Relaxed structures: Fm-3m CsH(111) on Immm RbO(011)

8 cells of CsH(111) on 7 of RbO(011), with [11-2] along [31-1]; the film is strained by +0.0% and −3.4% in the plane and +1.5% along its normal. The learned potential PET-MAD placed the film on the substrate, for up to three pairs of terminations. DFT then relaxed up to 6 Å on each side of the interface, with the rest of the substrate held and the rest of the film rigid, and the same atoms of each slab alone.

The interface (40 Cs, 40 H, 56 O and 56 Rb atoms), relaxed in r2SCAN+rVV10:
192
Lattice="-6.21 -4.6033 0 10.3501 -13.8101 0 0 0 50.4" pbc="T T F"
Rb 4.127 -16.785 7.333
Rb 2.057 -12.182 7.333
Rb 6.197 -12.182 7.333
Rb -0.013 -7.579 7.333
Rb 4.127 -7.579 7.333
Rb -2.083 -2.975 7.333
Rb 2.057 -2.975 7.333
O 4.124 -13.958 7.889
O 8.264 -13.958 7.889
O -2.086 -9.355 7.889
O 2.054 -9.355 7.889
O 6.194 -9.355 7.889
O -4.156 -4.752 7.889
O -0.016 -4.752 7.889
O 4.123 -12.97 9.037
O 8.263 -12.97 9.037
O -2.087 -8.367 9.037
O 2.053 -8.367 9.037
O 6.193 -8.367 9.037
O -4.157 -3.763 9.037
O -0.017 -3.763 9.037
Rb 2.058 -14.766 9.579
Rb 6.199 -14.766 9.579
Rb -0.012 -10.162 9.579
Rb 4.128 -10.162 9.579
Rb -2.082 -5.559 9.579
Rb 2.058 -5.559 9.579
Rb -0.012 -0.956 9.579
Rb 4.14 -12.904 11.9
Rb 8.28 -12.904 11.9
Rb -2.07 -8.301 11.9
Rb 2.07 -8.301 11.9
Rb 6.21 -8.301 11.9
Rb -4.14 -3.698 11.9
Rb 0 -3.698 11.9
O 2.07 -14.71 12.437
O 6.21 -14.71 12.437
O 0 -10.106 12.437
O 4.14 -10.106 12.437
O -2.07 -5.503 12.437
O 2.07 -5.503 12.437
O 0 -0.9 12.437
O 4.14 -18.334 13.593
O 2.07 -13.73 13.593
O 6.21 -13.73 13.593
O 0 -9.127 13.593
O 4.14 -9.127 13.593
O -2.07 -4.524 13.593
O 2.07 -4.524 13.593
Rb 4.14 -15.536 14.129
Rb 2.07 -10.932 14.129
Rb 6.21 -10.932 14.129
Rb -4.14 -6.329 14.129
Rb 0 -6.329 14.129
Rb 4.14 -6.329 14.129
Rb -2.07 -1.725 14.129
Rb 4.14 -18.264 16.441
Rb 2.07 -13.661 16.441
Rb 6.21 -13.661 16.441
Rb 0 -9.058 16.441
Rb 4.14 -9.058 16.441
Rb -2.07 -4.454 16.441
Rb 2.07 -4.454 16.441
O 4.14 -15.466 16.978
O 2.07 -10.863 16.978
O 6.21 -10.863 16.978
O -4.14 -6.26 16.978
O 0 -6.26 16.978
O 4.14 -6.26 16.978
O -2.07 -1.656 16.978
O 4.14 -14.487 18.134
O 8.28 -14.487 18.134
O -2.07 -9.884 18.134
O 2.07 -9.884 18.134
O 6.21 -9.884 18.134
O -4.14 -5.28 18.134
O 0 -5.28 18.134
Rb 6.217 -16.28 18.686
Rb 0.011 -11.678 18.653
Rb 4.129 -11.68 18.669
Rb 8.282 -11.691 18.664
Rb -2.068 -7.082 18.654
Rb 2.062 -7.088 18.674
Rb 0.003 -2.477 18.692
Rb -2.134 -9.85 20.937
Rb 6.113 -9.771 20.923
Rb 4.227 -14.354 20.96
Rb 2.097 -9.787 21.009
Rb -4.144 -5.192 20.996
Rb 0.07 -5.248 20.992
Rb 8.359 -14.426 21.064
O -0.046 -11.673 21.49
O 8.299 -11.611 21.476
O -2.04 -7.08 21.463
O 6.257 -16.196 21.594
O 4.113 -11.621 21.602
O 0.073 -2.413 21.625
O 2.068 -7.047 21.705
O 2.066 -15.089 22.469
O -0.009 -10.579 22.513
O -2.011 -6.028 22.532
O 6.32 -15.258 22.768
O 4.074 -10.657 22.754
O 2.001 -6.028 22.812
O 0.068 -1.49 22.814
Rb 6.288 -12.186 23.247
Rb 4.074 -16.751 23.308
Rb 1.904 -12.521 23.255
Rb -0.121 -8.018 23.281
Rb -1.981 -3.423 23.257
Rb 2.276 -3.164 23.278
Rb 4.208 -7.558 23.425
Cs 6.735 -14.863 25.499
Cs 3.679 -10.441 25.461
Cs 1.142 -5.747 25.546
Cs 0.411 -1.115 25.571
H -1.514 -3.81 26.215
H 4.555 -16.525 26.419
H 6.013 -11.988 26.414
H -0.329 -8.236 26.442
H 3.487 -7.747 26.566
H 1.838 -12.261 26.704
H 2.244 -3.154 26.683
H 8.685 -14.825 27.604
Cs -1.609 -6.228 28.235
Cs 8.441 -12.207 28.417
Cs 5.942 -8.925 28.361
Cs 3.684 -5.354 28.352
Cs 4.088 -13.172 28.533
Cs 1.492 -9.473 28.455
Cs -3.633 -2.841 28.736
Cs 0.431 -2.446 28.96
H 1.197 -6.907 30.105
H 3.867 -10.575 30.233
H -0.536 -11.132 30.339
H 4.554 -18.083 30.42
H 1.951 -14.495 30.408
H 6.36 -14.057 30.392
H -3.16 -7.717 30.448
H -1.478 -3.877 30.521
Cs 4.322 -15.546 32.198
Cs 8.721 -14.971 32.198
Cs 1.735 -12.094 32.198
Cs 6.133 -11.518 32.198
Cs -0.853 -8.641 32.198
Cs 3.546 -8.066 32.198
Cs -3.44 -5.189 32.198
Cs 0.959 -4.613 32.198
H 6.651 -16.505 34.049
H 4.064 -13.053 34.049
H 8.462 -12.477 34.049
H 1.476 -9.6 34.049
H 5.875 -9.025 34.049
H -1.112 -6.147 34.049
H 3.287 -5.572 34.049
H 0.7 -2.12 34.049
Cs 4.581 -18.04 35.9
Cs 1.993 -14.587 35.9
Cs 6.392 -14.011 35.9
Cs -0.594 -11.134 35.9
Cs 3.805 -10.559 35.9
Cs -3.182 -7.682 35.9
Cs 1.217 -7.106 35.9
Cs -1.37 -3.654 35.9
H 8.691 -14.988 37.694
H 6.103 -11.536 37.694
H 3.516 -8.083 37.694
H 0.929 -4.63 37.694
H 4.421 -15.459 37.775
H 1.833 -12.006 37.775
H -0.754 -8.554 37.775
H -3.342 -5.101 37.775
Cs 8.537 -12.415 39.366
Cs 5.95 -8.962 39.366
Cs 3.362 -5.51 39.366
Cs 0.775 -2.057 39.366
Cs 6.642 -16.492 39.853
Cs 4.054 -13.04 39.853
Cs 1.467 -9.587 39.853
Cs -1.121 -6.135 39.853
H 4.509 -18.088 41.2
H 1.922 -14.636 41.2
H -0.666 -11.183 41.2
H -3.253 -7.73 41.2
H 6.73 -13.72 41.636
H 4.143 -10.268 41.636
H 1.555 -6.815 41.636
H -1.032 -3.363 41.636
Cs 9.082 -14.657 43.02
Cs 6.495 -11.205 43.02
Cs 3.907 -7.752 43.02
Cs 1.32 -4.3 43.02

The strained slab of Fm-3m CsH(111) alone (40 Cs and 40 H atoms), relaxed in r2SCAN+rVV10:
80
Lattice="-6.21 -4.6033 0 10.3501 -13.8101 0 0 0 32" pbc="T T F"
H -2.405 -5.531 6.601
Cs -3.488 -2.894 6.998
Cs 0.355 -6.934 7.176
Cs 1.033 -2.159 7.24
Cs 3.646 -10.896 7.256
H 3.134 -8.309 8.517
H 5.896 -11.838 8.853
H 0.944 -4.541 8.916
H -5.19 -4.239 8.919
H -1.739 -1.785 8.929
H 1.92 -12.206 9.076
H -0.89 -8.482 9.17
Cs 8.481 -12.714 10.303
Cs 5.87 -9.046 10.433
Cs 3.338 -5.684 10.435
Cs -1.183 -6.01 10.692
Cs 1.388 -9.613 10.754
Cs 4.057 -12.994 10.969
Cs 0.555 -2.161 10.957
Cs 6.619 -16.542 11.065
H 1.983 -14.745 12.426
H -3.188 -7.646 12.521
H 1.134 -7.017 12.522
H 4.516 -18.046 12.636
H 6.463 -14.016 12.554
H -0.615 -11.236 12.553
H 3.811 -10.541 12.606
H -1.432 -3.652 12.666
Cs 4.327 -15.533 14.412
Cs 8.726 -14.957 14.412
Cs 1.74 -12.08 14.412
Cs 6.139 -11.505 14.412
Cs -0.848 -8.628 14.412
Cs 3.551 -8.052 14.412
Cs -3.435 -5.175 14.412
Cs 0.964 -4.6 14.412
H 6.656 -16.492 16.263
H 4.069 -13.039 16.263
H 8.467 -12.464 16.263
H 1.481 -9.587 16.263
H 5.88 -9.011 16.263
H -1.106 -6.134 16.263
H 3.292 -5.559 16.263
H 0.705 -2.106 16.263
Cs 4.586 -18.026 18.114
Cs 1.999 -14.574 18.114
Cs 6.397 -13.998 18.114
Cs -0.589 -11.121 18.114
Cs 3.81 -10.546 18.114
Cs -3.176 -7.669 18.114
Cs 1.222 -7.093 18.114
Cs -1.365 -3.641 18.114
H 8.696 -14.975 19.908
H 6.109 -11.522 19.908
H 3.521 -8.07 19.908
H 0.934 -4.617 19.908
H 4.426 -15.446 19.989
H 1.838 -11.993 19.989
H -0.749 -8.54 19.989
H -3.337 -5.088 19.989
Cs 8.543 -12.402 21.581
Cs 5.955 -8.949 21.581
Cs 3.368 -5.497 21.581
Cs 0.78 -2.044 21.581
Cs 6.647 -16.479 22.067
Cs 4.059 -13.026 22.067
Cs 1.472 -9.574 22.067
Cs -1.116 -6.121 22.067
H 4.515 -18.075 23.415
H 1.927 -14.622 23.415
H -0.66 -11.17 23.415
H -3.248 -7.717 23.415
H 6.736 -13.707 23.85
H 4.148 -10.254 23.85
H 1.561 -6.802 23.85
H -1.027 -3.349 23.85
Cs 9.088 -14.644 25.234
Cs 6.5 -11.192 25.234
Cs 3.912 -7.739 25.234
Cs 1.325 -4.287 25.234
